Relaxed structures: Fm-3m Pt(111) on Pmn21 Cu2HgSiS4(010)

14 cells of Pt(111) on 2 of Cu2HgSiS4(010), with [2-31] along [100]; the film is strained by +3.0% and −2.0% in the plane and −0.5% along its normal. The learned potential PET-MAD placed the film on the substrate, for up to three pairs of terminations. DFT then relaxed up to 6 Å on each side of the interface, with the rest of the substrate held and the rest of the film rigid, and the same atoms of each slab alone.

The interface (Cu32Hg16Pt84S64Si16), relaxed in r2SCAN+rVV10:
212
Lattice="0 7.58 0 -12.498 0 0 0 0 50.4" pbc="T T F"
S -7.129 1.705 6.71
S -0.88 1.705 6.71
S -7.134 5.898 6.702
S -0.885 5.898 6.702
S -10.461 0.006 7.341
S -4.212 0.006 7.341
Cu -9.2 1.817 7.475
Cu -2.951 1.817 7.475
Cu -9.204 5.772 7.468
Cu -2.955 5.772 7.468
Si -6.332 0.009 7.712
Si -0.083 0.009 7.712
Hg -6.313 3.809 7.888
Hg -0.064 3.809 7.888
S -9.999 3.794 8.104
S -3.75 3.794 8.104
Hg -9.321 0.004 9.799
S -6.771 0.001 9.836
Hg -3.072 0.004 9.799
S -0.522 0.001 9.836
Si -9.4 3.795 10.162
Si -3.151 3.795 10.162
S -7.271 3.791 10.32
S -1.022 3.791 10.32
Cu -12.497 1.874 11.019
Cu -6.248 1.874 11.019
Cu -12.494 5.706 11.016
Cu -6.245 5.706 11.016
S -10.223 2.069 11.129
S -3.973 2.069 11.129
S -10.219 5.523 11.129
S -3.97 5.523 11.129
S -7.096 1.689 13.154
S -0.847 1.689 13.154
S -7.096 5.891 13.154
S -0.847 5.891 13.154
Cu -9.366 1.909 13.251
Cu -3.117 1.909 13.251
Cu -9.366 5.671 13.251
Cu -3.117 5.671 13.251
S -10.392 0 13.982
S -4.143 0 13.982
Si -6.273 0 14.179
Si -0.024 0 14.179
Hg -12.456 3.79 14.363
S -9.921 3.79 14.432
Hg -6.207 3.79 14.363
S -3.671 3.79 14.432
Hg -9.332 0 16.33
S -6.796 0 16.261
Hg -3.083 0 16.33
S -0.547 0 16.261
Si -9.398 3.79 16.514
Si -3.149 3.79 16.514
S -7.268 3.79 16.711
S -1.019 3.79 16.711
Cu -12.49 1.881 17.442
Cu -6.241 1.881 17.442
Cu -12.49 5.699 17.442
Cu -6.241 5.699 17.442
S -10.221 2.101 17.539
S -3.972 2.101 17.539
S -10.221 5.479 17.539
S -3.972 5.479 17.539
S -7.096 1.689 19.574
S -0.847 1.689 19.574
S -7.096 5.891 19.574
S -0.847 5.891 19.574
Cu -9.366 1.909 19.671
Cu -3.117 1.909 19.671
Cu -9.366 5.671 19.671
Cu -3.117 5.671 19.671
S -10.392 0 20.401
S -4.143 0 20.401
Si -6.273 0 20.599
Si -0.024 0 20.599
Hg -12.456 3.79 20.783
Hg -6.207 3.79 20.783
S -9.921 3.79 20.852
S -3.671 3.79 20.852
Hg -9.332 0 22.75
S -6.796 0 22.68
Hg -3.083 0 22.75
S -0.547 0 22.68
Si -9.398 3.79 22.934
Si -3.149 3.79 22.934
S -7.268 3.79 23.131
S -1.019 3.79 23.131
Cu -12.49 1.881 23.862
Cu -6.241 1.881 23.862
Cu -12.49 5.699 23.862
Cu -6.241 5.699 23.862
S -10.221 2.101 23.959
S -3.972 2.101 23.959
S -10.221 5.479 23.959
S -3.972 5.479 23.959
S -7.129 5.838 25.939
S -7.126 1.695 25.997
S -0.875 1.669 25.985
S -0.864 5.934 25.984
Cu -9.386 1.861 26.092
Cu -3.149 5.585 26.132
Cu -9.394 5.768 26.084
Cu -3.165 2.037 26.161
S -4.173 7.576 26.662
Si -6.294 7.538 26.908
Si -12.468 0.016 27.017
S -10.353 0.024 27.019
Hg -6.02 3.794 27.125
Hg -0.004 3.809 27.058
S -9.944 3.817 27.162
S -3.615 3.834 27.477
Hg -3.038 0.387 28.92
S -6.799 7.284 28.985
S -0.615 7.561 29.102
Si -9.423 3.864 29.217
S -7.33 3.621 29.467
S -1.043 3.636 29.465
Hg -9.164 0.178 29.698
S -4.398 2.131 30.114
Si -3.075 3.882 30.147
S -10.436 5.563 30.085
Cu -0.186 5.579 30.128
S -10.436 2.273 30.228
S -4.069 5.817 30.179
Cu -6.698 1.463 30.357
Cu -0.243 1.78 30.54
Cu -6.424 5.466 30.503
Pt -4.52 1.694 32.363
Pt -9.94 2.715 32.434
Pt -10.745 5.475 32.37
Pt -3.685 6.518 32.355
Pt -6.341 7.191 32.444
Pt -8.983 0.08 32.535
Pt -1.859 1.133 32.494
Pt -0.104 3.364 32.544
Pt -2.744 3.839 32.452
Pt -8.085 4.992 32.527
Pt -1.008 6.046 32.525
Pt -11.716 0.527 32.553
Pt -7.263 2.306 32.615
Pt -5.45 4.353 32.609
Pt -3.404 0.522 34.657
Pt -9.643 4.328 34.706
Pt -12.302 4.908 34.745
Pt -0.726 0.029 34.827
Pt -6.053 1.125 34.754
Pt -8.765 1.663 34.812
Pt -11.444 2.17 34.789
Pt -1.607 2.731 34.798
Pt -4.277 3.247 34.785
Pt -2.51 5.435 34.774
Pt -5.186 6 34.764
Pt -7.838 6.545 34.813
Pt -10.529 7.028 34.763
Pt -6.963 3.849 34.855
Pt -7.578 0.537 37.03
Pt -10.271 1.047 37.012
Pt -3.122 2.135 36.993
Pt -5.804 2.69 37.033
Pt -8.492 3.245 37.027
Pt -11.154 3.774 36.988
Pt -1.333 4.322 37.019
Pt -4.016 4.851 37.01
Pt -6.682 5.423 37.047
Pt -9.374 5.927 37.008
Pt -12.054 6.466 37.009
Pt -2.246 7.031 37.022
Pt -4.897 7.577 36.976
Pt -0.443 1.611 37.051
Pt -11.783 0.494 39.241
Pt -1.963 1.036 39.241
Pt -4.641 1.577 39.241
Pt -7.319 2.119 39.241
Pt -9.997 2.66 39.241
Pt -0.178 3.201 39.241
Pt -2.856 3.743 39.241
Pt -5.534 4.284 39.241
Pt -8.212 4.826 39.241
Pt -10.89 5.367 39.241
Pt -1.07 5.908 39.241
Pt -3.748 6.45 39.241
Pt -6.427 6.991 39.241
Pt -9.105 7.533 39.241
Pt -3.462 0.482 41.475
Pt -6.14 1.024 41.475
Pt -8.818 1.565 41.475
Pt -11.497 2.107 41.475
Pt -1.677 2.648 41.475
Pt -4.355 3.19 41.475
Pt -7.033 3.731 41.475
Pt -9.711 4.272 41.475
Pt -12.389 4.814 41.475
Pt -2.569 5.355 41.475
Pt -5.248 5.897 41.475
Pt -7.926 6.438 41.475
Pt -10.604 6.98 41.475
Pt -0.784 7.521 41.475
Pt -7.637 0.479 43.75
Pt -10.316 1.02 43.75
Pt -0.496 1.562 43.75
Pt -3.174 2.103 43.75
Pt -5.852 2.645 43.75
Pt -8.53 3.186 43.75
Pt -11.208 3.727 43.75
Pt -1.389 4.269 43.75
Pt -4.067 4.81 43.75
Pt -6.745 5.352 43.75
Pt -9.423 5.893 43.75
Pt -12.101 6.435 43.75
Pt -2.281 6.976 43.75
Pt -4.959 7.518 43.75

The strained slab of Fm-3m Pt(111) alone (Pt84), relaxed in r2SCAN+rVV10:
84
Lattice="0 7.58 0 -12.498 0 0 0 0 25.6" pbc="T T F"
Pt -9.033 0.082 7.216
Pt -11.71 0.624 7.216
Pt -1.891 1.165 7.217
Pt -4.569 1.706 7.216
Pt -7.247 2.248 7.216
Pt -9.925 2.789 7.216
Pt -0.105 3.331 7.217
Pt -2.784 3.872 7.217
Pt -5.462 4.413 7.217
Pt -8.14 4.955 7.217
Pt -10.818 5.496 7.216
Pt -0.998 6.038 7.217
Pt -3.676 6.58 7.216
Pt -6.354 7.121 7.217
Pt -0.732 0.043 9.476
Pt -3.41 0.584 9.476
Pt -6.089 1.126 9.476
Pt -8.767 1.667 9.476
Pt -11.445 2.208 9.476
Pt -1.625 2.75 9.476
Pt -4.303 3.291 9.476
Pt -6.981 3.833 9.476
Pt -9.659 4.374 9.476
Pt -12.338 4.916 9.476
Pt -2.518 5.457 9.476
Pt -5.196 5.998 9.476
Pt -7.874 6.54 9.476
Pt -10.552 7.081 9.476
Pt -4.925 0.002 11.696
Pt -7.604 0.543 11.696
Pt -10.282 1.085 11.696
Pt -0.462 1.626 11.696
Pt -3.14 2.168 11.696
Pt -5.818 2.709 11.696
Pt -8.496 3.25 11.696
Pt -11.174 3.792 11.696
Pt -1.354 4.333 11.696
Pt -4.033 4.875 11.696
Pt -6.711 5.416 11.696
Pt -9.389 5.957 11.696
Pt -12.067 6.499 11.696
Pt -2.247 7.04 11.696
Pt -11.808 0.512 13.915
Pt -1.988 1.054 13.915
Pt -4.666 1.595 13.915
Pt -7.344 2.137 13.915
Pt -10.022 2.678 13.915
Pt -0.202 3.219 13.915
Pt -2.881 3.761 13.915
Pt -5.559 4.302 13.915
Pt -8.237 4.844 13.915
Pt -10.915 5.385 13.915
Pt -1.095 5.927 13.915
Pt -3.773 6.468 13.915
Pt -6.451 7.009 13.915
Pt -9.13 7.551 13.915
Pt -3.487 0.501 16.15
Pt -6.165 1.042 16.15
Pt -8.843 1.583 16.15
Pt -11.521 2.125 16.15
Pt -1.701 2.666 16.15
Pt -4.38 3.208 16.15
Pt -7.058 3.749 16.15
Pt -9.736 4.291 16.15
Pt -12.414 4.832 16.15
Pt -2.594 5.373 16.15
Pt -5.272 5.915 16.15
Pt -7.95 6.456 16.15
Pt -10.629 6.998 16.15
Pt -0.809 7.539 16.15
Pt -7.662 0.497 18.424
Pt -10.341 1.038 18.424
Pt -0.521 1.58 18.424
Pt -3.199 2.121 18.424
Pt -5.877 2.663 18.424
Pt -8.555 3.204 18.424
Pt -11.233 3.746 18.424
Pt -1.413 4.287 18.424
Pt -4.091 4.828 18.424
Pt -6.77 5.37 18.424
Pt -9.448 5.911 18.424
Pt -12.126 6.453 18.424
Pt -2.306 6.994 18.424
Pt -4.984 7.536 18.424
